Relaxed surfaces of YPt (Pnma)

Miller indices refer to the conventional cell with roughly a = 7.0 Å, b = 4.5 Å, c = 5.6 Å. A slab's termination, or an adsorbate's site, needn't be the most stable one. Unless it was free, the lattice is the bulk crystal's, which may come from another functional.

A (210) slab (12 Pt and 12 Y atoms), relaxed in RPBE:
24
Lattice="5.6332 0 0 0 11.5785 0 0 0 21.8456" pbc="T T F"
Y 3.683 2.192 7.875
Pt 4.766 5.004 7.855
Y 4.767 7.982 7.875
Pt 3.684 10.793 7.855
Pt 0.944 2.778 8.52
Y 2.019 5.59 8.507
Pt 1.873 8.568 8.52
Y 0.798 11.379 8.507
Pt 4.79 1.481 10.437
Pt 3.66 7.271 10.437
Y 4.87 4.49 10.648
Y 3.58 10.279 10.648
Y 2.054 2.132 11.197
Y 0.763 7.921 11.197
Pt 1.973 5.14 11.409
Pt 0.844 10.93 11.409
Y 4.835 1.032 13.339
Pt 3.76 3.843 13.325
Y 3.615 6.821 13.339
Pt 4.69 9.633 13.325
Pt 1.949 1.618 13.991
Y 0.866 4.429 13.97
Pt 0.867 7.407 13.991
Y 1.95 10.219 13.97

A (210) slab with H added as an adsorbate (1 H, 12 Pt and 12 Y atoms), relaxed in RPBE with the first 12 atoms held:
25
Lattice="5.6332 0 0 0 11.5785 0 0 0 21.8456" pbc="T T F"
Y 3.683 2.192 6.625
Pt 4.766 5.004 6.605
Y 4.767 7.982 6.625
Pt 3.684 10.793 6.605
Pt 0.944 2.778 7.27
Y 2.019 5.59 7.257
Pt 1.873 8.568 7.27
Y 0.798 11.379 7.257
Pt 4.79 1.481 9.187
Pt 3.66 7.271 9.187
Y 4.87 4.49 9.398
Y 3.58 10.279 9.398
Y 0.763 7.914 9.942
Y 2.068 2.122 9.963
Pt 1.961 5.141 10.139
Pt 0.846 10.922 10.156
Pt 3.7 3.72 12.031
Pt 4.673 9.58 12.047
Y 4.85 0.985 12.138
Y 3.627 6.75 12.08
Y 0.843 4.382 12.696
Pt 0.868 7.358 12.728
Y 1.922 10.173 12.724
Pt 1.965 1.622 12.867
H 0.982 0.546 13.808

A (210) slab with H added as an adsorbate (1 H, 12 Pt and 12 Y atoms), relaxed in RPBE with the first 12 atoms held:
25
Lattice="5.6332 0 0 0 11.5785 0 0 0 21.8456" pbc="T T F"
Y 3.683 2.192 6.625
Pt 4.766 5.004 6.605
Y 4.767 7.982 6.625
Pt 3.684 10.793 6.605
Pt 0.944 2.778 7.27
Y 2.019 5.59 7.257
Pt 1.873 8.568 7.27
Y 0.798 11.379 7.257
Pt 4.79 1.481 9.187
Pt 3.66 7.271 9.187
Y 4.87 4.49 9.398
Y 3.58 10.279 9.398
Y 0.773 7.92 9.944
Y 2.058 2.156 9.953
Pt 1.988 5.136 10.177
Pt 0.841 10.939 10.16
Y 4.8 1.08 12.086
Y 3.646 6.865 12.12
Pt 4.686 9.672 12.086
Pt 3.738 3.925 12.223
Pt 1.911 1.627 12.739
Pt 0.901 7.463 12.738
Y 1.938 10.26 12.724
Y 0.916 4.49 12.768
H 4.275 4.733 13.621
